Relaxed crystal structures

Nb2Si (I4/mcm), relaxed in r2SCAN:
{"group": "I4/mcm", "cell": {"a": 6.186, "c": 5.11}, "sites": [["Nb", "8h", 0.1637, 0.6637, 0], ["Si", "4a", 0, 0, 0.25]]}

Nb2NiSi2 (Immm), relaxed in r2SCAN:
{"group": "Immm", "cell": {"a": 3.626, "b": 5.039, "c": 7.734}, "sites": [["Nb", "4i", 0, 0, 0.2998], ["Ni", "2b", 0, 0.5, 0.5], ["Si", "4g", 0, 0.2641, 0]]}

Nb2NiSi2 (C2/m), relaxed in r2SCAN:
{"group": "C2/m", "cell": {"a": 9.553, "b": 3.685, "c": 9.131, "beta": 118.12}, "sites": [["Nb", "4i", 0.9855, 0, 0.3221], ["Nb", "4i", 0.1933, 0, 0.1035], ["Ni", "4i", 0.2894, 0, 0.6506], ["Si", "4i", 0.3543, 0, 0.4372], ["Si", "4i", 0.4772, 0, 0.1156]]}

SmNbSi (P4/nmm), relaxed in r2SCAN:
{"group": "P4/nmm", "origin": 2, "cell": {"a": 4.026, "c": 8.032}, "sites": [["Sm", "2c", 0.25, 0.25, 0.3528], ["Nb", "2a", 0.75, 0.25, 0], ["Si", "2c", 0.25, 0.25, 0.7721]]}
